Relaxed structures from a DFT study of these cases:
- an O vacancy with added 2 H near the interface of amorphous HfO2 on amorphous InGa3Zn2O8
- an O vacancy near the interface of amorphous HfO2 on amorphous InGa3Zn2O8

They can include metastable forms and reference structures, such as a clean host or a free molecule. Learned potentials proposed many of the starting structures, and made any amorphous part.

A periodic cell (Ga30H2Hf40In10O159Zn20), relaxed in r2SCAN:
261
Lattice="11 0 0 0 11 0 0 0 25.96" pbc="T T T"
Ga 0.864 4.822 0.184
O 0.64 1.323 0.381
Ga 1.811 9.343 0.549
O 4.52 5.722 0.719
O 4.292 10.974 0.652
O 0.537 8.033 0.803
O 10.268 5.812 0.943
O 3.451 8.441 0.899
Zn 4.768 1.875 0.986
In 9.743 2.417 1.095
O 7.687 9.95 1.307
Zn 7.278 0.838 1.708
O 1.834 5.491 1.664
O 7.188 5.851 1.699
Zn 7.086 7.956 1.782
In 9.781 9.805 1.827
O 1.032 10.349 1.933
Ga 1.405 1.278 2.138
O 6.223 2.605 2.127
Zn 5.719 4.561 2.079
Ga 4.507 9.761 2.084
O 3.161 2.014 2.181
Ga 0.508 6.757 2.259
O 9.044 7.777 2.324
O 0.59 3.019 2.389
O 9.337 0.844 2.475
O 8.888 3.7 2.545
Ga 8.9 5.584 2.525
In 3.466 6.758 2.451
Zn 2.638 3.831 2.696
O 5.236 8.068 2.842
O 5.771 0.045 2.994
O 1.704 7.839 3.152
O 4.247 4.902 3.364
O 3.338 10.143 3.459
Zn 7.556 2.833 3.624
O 10.596 5.776 3.55
Zn 4.04 0.984 3.708
Ga 1.498 9.646 3.734
Ga 0.183 4.056 3.9
O 10.319 9.63 3.983
O 1.179 0.743 4.068
O 8.186 6.041 4.276
In 10.096 0.787 4.519
In 9.076 7.938 4.49
Ga 6.747 10.642 4.484
O 1.919 4.273 4.555
Ga 5.449 7.876 4.696
O 7.112 8.873 4.677
O 8.027 0.972 4.934
O 3.478 6.909 4.873
O 10.248 2.965 5.048
O 6.593 3.55 5.076
Ga 3.485 5.058 5.158
O 3.686 1.905 5.294
Ga 7.225 5.173 5.535
O 1.651 9.34 5.603
O 5.897 6.416 5.683
O 5.894 0.22 6.008
In 1.911 1.171 6.056
Ga 2.781 8.032 6.143
Zn 5.067 2.869 6.157
O 4.596 8.7 6.33
O 9.779 7.88 6.447
O 10.83 0.31 6.567
Zn 0.05 9.301 6.716
Ga 7.488 1.097 6.779
Ga 10.473 3.385 6.825
O 4.086 4.498 6.817
Ga 4.757 10.369 7.152
O 1.078 2.622 7.324
O 10.563 5.135 7.333
O 7.962 5.181 7.252
Zn 5.716 7.241 7.37
O 3.054 0.01 7.481
O 6.335 2.321 7.559
O 9.118 2.299 7.593
Ga 9.154 6.603 7.62
O 2.064 7.453 7.728
O 8.354 10.741 7.77
O 7.444 7.634 8.213
Ga 9.964 0.601 8.255
Zn 0.958 5.909 8.3
O 5.826 10.367 8.634
In 7.713 3.607 8.665
Ga 4.193 4.65 8.746
O 0.411 9.83 8.679
O 4.579 6.647 8.788
Ga 7.492 9.404 8.841
Ga 2.21 10.354 9.002
Zn 1.719 2.639 9.062
O 3.746 2.848 9.132
Zn 5.471 1.571 9.16
O 10.214 6.921 9.229
Ga 2.94 7.384 9.466
O 6.001 4.599 9.565
O 2.422 5.458 9.58
O 3.511 9.191 9.618
O 1.866 0.762 10.101
O 9.923 0.987 10.091
O 7.189 2.055 10.073
Ga 10.761 8.702 10.057
O 8.954 9.341 10.105
In 6.302 6.626 10.152
O 8.869 4.181 10.447
O 6.455 8.79 10.503
O 1.43 7.824 10.578
O 4.847 0.715 10.737
O 1.041 3.247 10.726
Ga 9.534 5.899 10.68
Ga 4.945 9.902 10.664
Ga 8.308 0.941 11.026
In 3.318 1.976 11.182
O 8.093 6.841 11.204
Zn 0.4 0.356 11.363
Ga 1.836 4.842 11.393
Zn 7.206 3.474 11.518
O 4.769 6.692 11.607
O 3.489 3.979 11.705
O 10.971 5.445 11.713
Ga 7.997 8.828 11.664
O 0.053 9.5 11.844
In 10.267 3.184 12.027
O 7.572 10.721 12.191
Ga 4.665 5.104 12.445
O 4.686 9.466 12.434
O 8.361 2.133 12.502
Ga 1.285 8.081 12.46
O 2.182 6.332 12.823
O 0.062 1.439 12.899
O 6.173 4.16 12.893
O 2.924 1.006 12.977
Zn 5.525 7.926 13.092
O 1.296 3.842 13.339
H 6.548 6.676 13.352
O 8.376 8.456 13.382
O 10.897 7.523 13.621
Zn 3.56 10.271 13.673
O 9.675 4.362 13.831
Hf 0.268 5.61 13.858
Zn 10.023 9.319 13.876
Hf 7.375 0.793 14.045
Hf 1.638 2.06 14.044
O 2.278 8.678 14.02
O 4.306 5.288 14.325
Zn 7.756 6.962 14.426
O 5.76 2.066 14.68
Hf 3.163 6.922 14.718
O 8.675 10.66 14.907
Hf 5.729 4.044 14.971
O 4.864 7.996 14.986
O 0.22 10.411 15.027
O 5.951 10.633 15.235
O 8.536 2.174 15.272
O 7.38 5.121 15.441
O 1.624 5.694 15.387
O 3.13 2.617 15.495
O 3.136 10.744 15.537
H 10.154 5.905 15.646
O 0.585 1.931 15.776
Hf 9.147 4.016 15.782
Hf 9.927 0.752 16.036
Hf 4.577 1.062 16.082
Hf 1.568 9.459 16.11
O 7.774 7.753 16.208
Hf 6.07 8.921 16.461
O 2.635 7.656 16.622
O 10.913 8.024 16.721
O 10.96 4.09 16.933
O 5.491 3.979 16.977
Hf 1.844 2.971 17.138
Hf 0.775 6.241 17.148
O 10.025 10.361 17.519
O 5.926 1.223 17.59
O 8.433 4.34 17.642
O 5.385 7.207 17.572
Hf 9.089 8.461 17.71
O 9.532 1.848 17.817
Hf 6.816 5.691 17.775
O 3.481 1.873 17.883
O 4.859 9.739 17.939
O 7.431 9.691 17.882
O 2.056 10.087 17.898
O 2.184 4.801 18.045
Hf 3.632 8.079 18.46
O 1.029 1.808 18.597
O 8.199 6.852 18.707
Hf 5.279 2.873 18.772
Hf 10.044 3.646 18.855
O 10.726 5.721 18.866
O 1.611 7.469 18.97
Hf 10.04 0.442 19.219
Hf 6.377 10.95 19.212
Hf 2.64 0.494 19.309
O 6.022 4.824 19.372
O 10.104 8.404 19.516
O 3.794 6.476 19.718
O 6.899 2.115 19.767
O 4.611 0.928 19.98
Hf 1.76 5.594 19.963
O 3.201 9.421 20.093
O 8.336 10.81 20.105
O 8.814 4.512 20.198
O 0.724 10.797 20.183
O 0.682 3.896 20.33
O 9.799 2.103 20.442
O 4.182 3.438 20.408
Hf 9.441 6.474 20.427
Hf 0.916 8.77 20.505
O 6.116 9.726 20.911
O 2.346 1.601 21.127
Hf 4.742 5.309 21.172
Hf 7.646 3.218 21.281
O 0.393 6.768 21.254
O 8.05 7.665 21.312
Hf 0.525 2.261 21.514
O 2.641 5.549 21.769
Hf 8.08 9.609 21.789
O 6.646 4.873 21.943
Hf 4.344 9.024 21.86
O 10.255 9.438 21.914
Hf 4.207 1.992 21.976
O 5.288 7.161 22.015
O 2.258 8.417 22.136
O 9.129 5.665 22.438
O 6.232 2.112 22.479
O 4.214 10.943 22.505
O 8.709 2.774 22.945
O 4.255 3.951 22.887
Hf 7.232 6.648 22.933
O 0.464 3.443 23.114
Hf 1.621 6.744 23.081
O 0.416 0.904 23.217
O 7.189 8.684 23.475
O 8.66 10.735 23.47
Hf 10.644 10.125 23.727
Hf 9.65 4.361 23.869
O 3.164 1.696 24.003
O 0.309 8.18 23.956
O 4.267 8.904 24.003
Hf 7.099 2.177 24.395
O 5.792 5.938 24.449
O 3.097 6.344 24.4
O 0.302 5.767 24.505
Hf 3.921 10.847 24.547
O 6.068 0.287 24.669
Hf 1.265 2.151 24.652
O 8.478 6.55 24.707
Hf 4.14 4.457 24.774
O 1.922 10.28 24.948
O 8.011 3.918 25.037
Hf 7.489 9.932 25.138
Hf 4.633 7.435 25.349
O 5.414 2.976 25.388
Hf 10.183 7.338 25.396
O 10.666 3.473 25.519
O 2.324 3.802 25.455
O 9.593 9.395 25.498
Zn 7.198 5.472 25.802
O 8.206 1.267 25.876
O 6.292 8.361 25.953

A periodic cell (Ga30H2Hf40In10O159Zn20), relaxed in r2SCAN:
261
Lattice="11 0 0 0 11 0 0 0 25.96" pbc="T T T"
Ga 0.865 4.802 0.232
O 0.633 1.3 0.359
Ga 1.825 9.316 0.551
O 4.278 10.968 0.637
O 4.526 5.699 0.706
O 0.607 7.958 0.761
O 3.475 8.436 0.896
Zn 4.773 1.865 1.001
O 10.271 5.787 0.954
In 9.715 2.429 1.084
O 7.684 9.948 1.312
Zn 7.281 0.842 1.72
O 1.844 5.485 1.692
O 7.18 5.855 1.705
Zn 7.09 7.957 1.793
In 9.779 9.82 1.83
O 1.022 10.33 1.907
Ga 1.395 1.28 2.116
O 6.236 2.602 2.118
Zn 5.739 4.552 2.136
Ga 4.504 9.762 2.087
O 3.152 2.01 2.156
O 0.58 3.036 2.34
Ga 0.512 6.758 2.272
O 9.069 7.778 2.288
O 9.326 0.857 2.45
O 8.879 3.708 2.542
Ga 8.895 5.588 2.532
In 3.466 6.757 2.478
Zn 2.655 3.816 2.709
O 5.236 8.066 2.839
O 5.754 0.048 2.965
O 1.702 7.859 3.14
O 4.245 4.899 3.373
O 3.329 10.154 3.454
Zn 7.57 2.816 3.642
O 10.587 5.788 3.559
Zn 4.038 0.991 3.704
Ga 1.49 9.664 3.726
Ga 0.17 4.057 3.867
O 1.171 0.764 4.026
O 10.308 9.648 3.973
O 8.159 6.069 4.263
In 10.082 0.802 4.499
In 9.066 7.956 4.475
Ga 6.742 10.664 4.456
O 1.9 4.241 4.553
Ga 5.455 7.902 4.699
O 7.108 8.898 4.66
O 8 1.022 4.889
O 3.439 6.89 4.865
O 10.227 2.972 5.013
O 6.58 3.579 5.061
O 3.686 1.998 5.235
Ga 3.456 5.047 5.167
Ga 7.198 5.203 5.527
O 1.611 9.332 5.585
O 5.872 6.446 5.7
O 5.875 0.256 5.969
In 1.891 1.312 5.999
Zn 5.059 2.922 6.15
Ga 2.738 8.027 6.112
O 4.557 8.708 6.319
O 10.815 0.372 6.539
O 9.706 7.947 6.454
Ga 7.457 1.162 6.735
Zn 10.995 9.362 6.658
Ga 10.424 3.426 6.783
O 4.065 4.538 6.85
Ga 4.713 10.405 7.081
O 10.504 5.188 7.248
O 1.056 2.732 7.306
O 7.895 5.218 7.263
O 3.023 0.079 7.382
Zn 5.617 7.242 7.396
O 9.078 2.344 7.57
O 6.3 2.357 7.564
Ga 9.11 6.626 7.586
O 2.014 7.444 7.705
O 8.301 10.797 7.753
Ga 9.925 0.657 8.211
Zn 0.935 5.869 8.216
O 7.363 7.66 8.246
O 5.733 10.416 8.615
In 7.681 3.637 8.665
O 0.369 9.883 8.653
Ga 4.189 4.678 8.773
Ga 7.42 9.458 8.779
O 4.522 6.662 8.892
Ga 2.175 10.398 8.872
Zn 1.717 2.702 9.036
Zn 5.455 1.544 9.141
O 3.739 2.89 9.162
O 10.175 6.931 9.198
Ga 2.817 7.417 9.439
O 2.327 5.493 9.61
O 3.421 9.211 9.557
O 5.993 4.614 9.663
O 1.957 0.823 9.992
Ga 10.715 8.708 9.966
O 9.891 1.054 10.078
O 7.174 2.046 10.075
In 6.317 6.663 10.147
O 8.935 9.387 10.072
O 8.832 4.191 10.497
O 6.388 8.853 10.488
Ga 9.537 5.906 10.64
O 1.314 7.875 10.622
Ga 4.837 9.938 10.6
O 4.891 0.754 10.802
O 1.049 3.205 10.781
Ga 8.273 0.915 11.012
Zn 0.479 0.521 11.139
In 3.35 2.038 11.173
O 8.145 6.907 11.239
Ga 1.794 4.861 11.397
Zn 7.117 3.456 11.503
Ga 7.937 8.857 11.572
O 3.486 4.069 11.723
O 10.931 5.436 11.735
O 5.121 6.707 11.896
O 0.086 9.667 11.87
In 10.191 3.179 11.988
O 4.432 9.475 12.344
O 7.721 10.627 12.262
O 8.277 2.075 12.534
Ga 4.724 5.082 12.515
Ga 1.13 8.131 12.506
O 2.825 1.055 12.947
O 0.009 1.386 12.885
O 2.062 6.409 12.853
O 6.208 4.121 12.996
H 7.674 7.178 13.058
Zn 5.496 8.156 13.156
O 7.535 8.11 13.326
O 1.279 3.876 13.352
Zn 10.411 10.555 13.425
O 10.563 7.548 13.572
Zn 3.386 10.309 13.619
O 9.696 4.248 13.873
Hf 0.181 5.61 13.863
Hf 7.407 0.788 14.09
Hf 1.619 2.126 14.074
O 2.136 8.662 14.084
O 4.265 5.251 14.38
Zn 9.146 8.295 14.634
O 5.768 2.006 14.718
Hf 3.144 6.915 14.701
O 8.899 10.529 14.729
Hf 5.698 4.003 15.045
O 4.894 7.95 14.973
O 0.433 10.629 15.111
O 8.537 2.046 15.327
O 6.123 10.573 15.265
O 1.553 5.746 15.364
O 3.099 2.537 15.504
O 3.264 10.62 15.542
O 7.336 4.976 15.601
H 10.082 5.86 15.642
O 0.488 2.08 15.771
Hf 9.128 3.98 15.82
Hf 9.981 0.758 16.12
Hf 4.613 0.982 16.122
O 8.008 7.957 16.106
Hf 1.599 9.424 16.157
Hf 6.147 8.829 16.454
O 2.695 7.615 16.633
O 10.942 8.017 16.689
O 5.415 3.883 17.049
O 10.972 4.128 16.987
Hf 1.852 2.957 17.168
Hf 0.797 6.218 17.191
O 5.502 7.116 17.534
O 10.061 10.33 17.541
O 5.947 1.141 17.62
O 8.466 4.236 17.714
Hf 6.838 5.536 17.824
Hf 9.111 8.441 17.81
O 3.492 1.816 17.882
O 9.566 1.813 17.856
O 4.907 9.645 17.917
O 2.109 10.074 17.907
O 2.217 4.788 18.032
O 7.446 9.615 17.964
Hf 3.7 8.011 18.467
O 1.045 1.771 18.583
O 8.228 6.784 18.668
Hf 5.274 2.781 18.83
Hf 10.091 3.621 18.9
O 10.759 5.708 18.91
O 1.661 7.434 18.972
Hf 10.085 0.407 19.269
Hf 2.669 0.46 19.337
Hf 6.418 10.902 19.264
O 6.09 4.69 19.443
O 10.158 8.361 19.563
O 3.856 6.401 19.702
O 6.928 2.03 19.791
O 4.624 0.887 19.988
Hf 1.806 5.564 19.988
O 3.246 9.359 20.092
O 8.387 10.764 20.125
O 8.862 4.474 20.243
O 0.774 10.744 20.181
O 0.743 3.861 20.325
O 4.171 3.403 20.44
O 9.852 2.065 20.466
Hf 9.475 6.442 20.467
Hf 0.973 8.73 20.545
O 6.153 9.716 20.961
O 2.354 1.575 21.134
Hf 4.762 5.268 21.229
Hf 7.632 3.202 21.289
O 0.437 6.729 21.27
O 8.065 7.643 21.298
Hf 0.548 2.256 21.563
O 2.678 5.545 21.787
Hf 8.138 9.581 21.825
Hf 4.371 8.999 21.887
O 10.307 9.427 21.931
Hf 4.199 1.976 22.03
O 6.667 4.852 21.987
O 5.314 7.139 22.016
O 2.283 8.393 22.164
O 9.165 5.676 22.439
O 6.227 2.094 22.476
O 4.204 10.922 22.507
O 8.699 2.797 22.95
O 4.266 3.941 22.917
Hf 7.263 6.634 22.952
O 0.471 3.462 23.125
Hf 1.63 6.714 23.123
O 0.434 0.904 23.228
O 7.265 8.65 23.499
O 8.706 10.719 23.482
Hf 10.695 10.107 23.763
Hf 9.635 4.378 23.913
O 3.164 1.679 24.004
O 0.303 8.144 23.954
O 4.3 8.885 24.009
Hf 7.094 2.155 24.402
O 3.124 6.339 24.405
O 0.318 5.748 24.532
O 5.82 5.928 24.453
O 6.064 0.26 24.642
Hf 3.913 10.821 24.556
Hf 1.266 2.164 24.668
O 8.519 6.432 24.706
Hf 4.152 4.454 24.823
O 1.907 10.231 24.924
O 8.03 3.858 25.103
Hf 7.511 9.949 25.16
O 5.418 2.95 25.38
Hf 10.188 7.32 25.422
Hf 4.663 7.423 25.375
O 10.673 3.461 25.518
O 2.332 3.795 25.474
O 9.619 9.374 25.513
O 8.2 1.204 25.845
Zn 7.193 5.424 25.825
O 6.327 8.35 25.941

A periodic cell (Ga30H2Hf40In10O159Zn20, charge +2), relaxed in r2SCAN:
261
Lattice="11 0 0 0 11 0 0 0 25.96" pbc="T T T"
O 6.304 8.373 -0.001
Ga 0.869 4.818 0.217
O 0.629 1.31 0.379
Ga 1.815 9.339 0.559
O 4.527 5.714 0.735
O 4.282 10.972 0.657
O 0.524 8.048 0.836
O 3.455 8.44 0.911
Zn 4.774 1.87 0.993
O 10.278 5.811 0.961
In 9.73 2.424 1.089
O 7.7 9.948 1.321
Zn 7.284 0.838 1.713
O 1.837 5.497 1.693
O 7.182 5.846 1.714
Zn 7.083 7.954 1.782
In 9.793 9.798 1.825
O 1.048 10.355 1.946
Ga 1.406 1.284 2.126
O 6.226 2.607 2.141
Zn 5.713 4.558 2.092
Ga 4.5 9.76 2.093
O 3.16 2.012 2.177
Ga 0.514 6.767 2.283
O 9.033 7.77 2.332
O 0.595 3.029 2.367
O 9.34 0.846 2.461
Ga 8.899 5.599 2.532
In 3.47 6.752 2.462
O 8.907 3.711 2.56
Zn 2.636 3.822 2.708
O 5.231 8.063 2.855
O 5.769 0.046 2.974
O 1.717 7.85 3.165
O 4.238 4.887 3.385
O 3.354 10.153 3.492
Zn 7.557 2.852 3.623
O 10.591 5.794 3.571
Zn 4.057 1 3.702
Ga 1.515 9.658 3.734
Ga 0.157 4.059 3.87
O 10.299 9.636 3.993
O 1.172 0.758 4.065
O 8.175 6.045 4.294
In 10.079 0.79 4.489
In 9.048 7.949 4.484
Ga 6.742 10.642 4.459
O 1.887 4.235 4.58
Ga 5.44 7.875 4.706
O 7.09 8.88 4.705
O 8.009 0.98 4.914
O 3.458 6.884 4.88
O 10.232 2.956 5.021
O 6.623 3.541 5.114
Ga 3.448 5.038 5.163
O 3.689 1.987 5.251
Ga 7.204 5.188 5.544
O 1.611 9.325 5.599
O 5.877 6.426 5.713
O 5.859 0.247 5.965
In 1.893 1.307 5.995
Ga 2.734 8.015 6.111
Zn 5.058 2.918 6.152
O 4.551 8.691 6.338
O 9.7 7.925 6.465
O 10.796 0.348 6.552
Zn 10.988 9.343 6.646
Ga 7.433 1.144 6.729
Ga 10.421 3.405 6.782
O 4.061 4.532 6.852
Ga 4.707 10.394 7.076
O 1.035 2.683 7.319
O 7.907 5.2 7.284
O 10.503 5.153 7.282
O 3.018 0.067 7.38
Zn 5.606 7.226 7.397
O 6.287 2.335 7.574
O 9.063 2.329 7.561
Ga 9.11 6.609 7.595
O 2.011 7.419 7.7
O 8.273 10.78 7.755
Ga 9.895 0.641 8.187
Zn 0.932 5.854 8.227
O 7.352 7.638 8.243
O 0.379 9.842 8.646
O 5.723 10.394 8.61
In 7.673 3.609 8.665
Ga 4.184 4.673 8.771
Ga 7.407 9.433 8.777
O 4.513 6.655 8.893
Ga 2.171 10.381 8.865
Zn 1.725 2.695 9.034
Zn 5.435 1.552 9.15
O 3.733 2.892 9.168
O 10.168 6.912 9.202
Ga 2.808 7.402 9.434
O 5.996 4.619 9.615
O 2.327 5.48 9.605
O 3.408 9.194 9.555
O 1.94 0.812 9.967
O 9.885 1.01 10.03
Ga 10.715 8.694 9.969
O 7.167 2.034 10.076
O 8.933 9.348 10.053
In 6.3 6.653 10.151
O 8.832 4.179 10.462
O 6.389 8.845 10.471
Ga 9.532 5.888 10.646
O 1.305 7.843 10.613
Ga 4.832 9.929 10.591
O 4.845 0.747 10.775
O 1.046 3.198 10.761
Ga 8.294 0.926 11.01
Zn 0.471 0.486 11.111
In 3.31 2.026 11.197
O 8.131 6.887 11.213
Ga 1.794 4.841 11.409
Zn 7.136 3.441 11.512
Ga 7.933 8.851 11.563
O 3.489 4.056 11.711
O 10.919 5.404 11.731
O 0.068 9.626 11.848
O 5.098 6.696 11.88
In 10.203 3.189 12.014
O 7.741 10.626 12.23
O 4.463 9.473 12.335
O 8.299 2.085 12.51
Ga 4.706 5.075 12.533
Ga 1.126 8.09 12.502
O 10.954 1.344 12.804
O 2.062 6.362 12.84
O 2.76 0.996 12.923
O 6.22 4.144 12.961
H 7.681 7.167 13.04
Zn 5.501 8.136 13.153
O 1.243 3.795 13.336
O 7.552 8.101 13.302
Zn 10.423 10.519 13.425
O 10.561 7.503 13.542
Zn 3.398 10.284 13.616
O 9.684 4.237 13.875
Hf 0.197 5.568 13.881
Hf 7.396 0.76 14.098
Hf 1.524 2.02 14.091
O 2.121 8.642 14.058
O 4.291 5.244 14.392
O 5.739 2.005 14.692
Hf 3.155 6.912 14.716
Zn 9.166 8.195 14.657
O 8.939 10.511 14.711
Hf 5.771 4.011 15.034
O 4.903 7.945 14.96
O 0.554 10.809 15.062
O 6.147 10.569 15.246
O 8.476 2.018 15.327
O 1.57 5.728 15.375
O 2.983 2.431 15.499
O 3.318 10.558 15.537
O 7.404 4.955 15.591
H 10.099 5.832 15.624
O 0.293 2.249 15.722
Hf 9.199 3.919 15.851
Hf 9.961 0.772 16.112
Hf 4.593 0.993 16.117
O 8.006 7.936 16.11
Hf 1.592 9.458 16.157
Hf 6.155 8.832 16.459
O 2.693 7.645 16.619
O 10.942 8.03 16.639
O 5.42 3.889 17.015
O 10.994 4.184 17.048
Hf 1.823 2.989 17.16
Hf 0.814 6.24 17.209
O 5.508 7.124 17.52
O 10.136 10.335 17.509
O 5.935 1.153 17.602
O 8.489 4.25 17.716
O 9.543 1.829 17.841
Hf 6.867 5.553 17.809
Hf 9.123 8.458 17.806
O 3.49 1.855 17.88
O 4.936 9.649 17.932
O 7.48 9.653 17.926
O 2.131 10.092 17.889
O 2.239 4.807 18.036
O 1.031 1.771 18.535
Hf 3.708 8.026 18.466
O 8.241 6.806 18.669
Hf 5.274 2.802 18.813
Hf 10.093 3.642 18.928
O 10.773 5.737 18.937
O 1.666 7.452 18.963
Hf 10.09 0.419 19.249
Hf 6.422 10.92 19.249
Hf 2.679 0.481 19.33
O 6.101 4.708 19.42
O 10.167 8.387 19.555
O 3.863 6.427 19.704
O 6.927 2.045 19.781
O 4.628 0.902 19.98
Hf 1.811 5.577 19.995
O 3.245 9.381 20.086
O 8.395 10.774 20.11
O 0.778 10.765 20.17
O 0.76 3.865 20.328
O 8.869 4.497 20.266
O 4.19 3.42 20.44
O 9.871 2.071 20.452
Hf 9.481 6.469 20.481
Hf 0.98 8.753 20.547
O 6.155 9.735 20.946
O 2.36 1.589 21.123
Hf 4.769 5.289 21.222
Hf 7.619 3.218 21.285
O 0.444 6.753 21.28
O 8.067 7.667 21.308
Hf 0.555 2.256 21.566
O 2.688 5.567 21.791
Hf 8.129 9.606 21.82
Hf 4.377 9.019 21.883
O 10.309 9.438 21.936
Hf 4.206 1.991 22.023
O 6.668 4.875 21.984
O 5.313 7.158 22.024
O 2.291 8.416 22.162
O 6.231 2.111 22.485
O 9.167 5.709 22.468
O 4.219 10.94 22.515
O 8.71 2.8 22.932
O 4.269 3.951 22.916
Hf 7.256 6.66 22.959
O 0.484 3.463 23.133
Hf 1.64 6.74 23.121
O 0.442 0.913 23.235
O 7.23 8.683 23.492
O 8.698 10.737 23.486
Hf 10.688 10.124 23.761
Hf 9.655 4.368 23.889
O 3.173 1.696 24.012
O 0.335 8.173 23.982
O 4.29 8.9 24.015
Hf 7.103 2.175 24.404
O 3.115 6.342 24.426
O 0.321 5.765 24.532
O 5.808 5.942 24.467
Hf 3.925 10.839 24.561
O 6.071 0.286 24.671
Hf 1.275 2.165 24.679
O 8.492 6.524 24.733
Hf 4.152 4.461 24.812
O 1.917 10.267 24.949
O 8.032 3.897 25.067
Hf 7.508 9.948 25.156
O 5.428 2.973 25.402
Hf 10.192 7.331 25.415
Hf 4.652 7.437 25.369
O 10.676 3.475 25.527
O 2.337 3.8 25.489
O 9.61 9.392 25.51
Zn 7.206 5.452 25.82
O 8.206 1.248 25.874
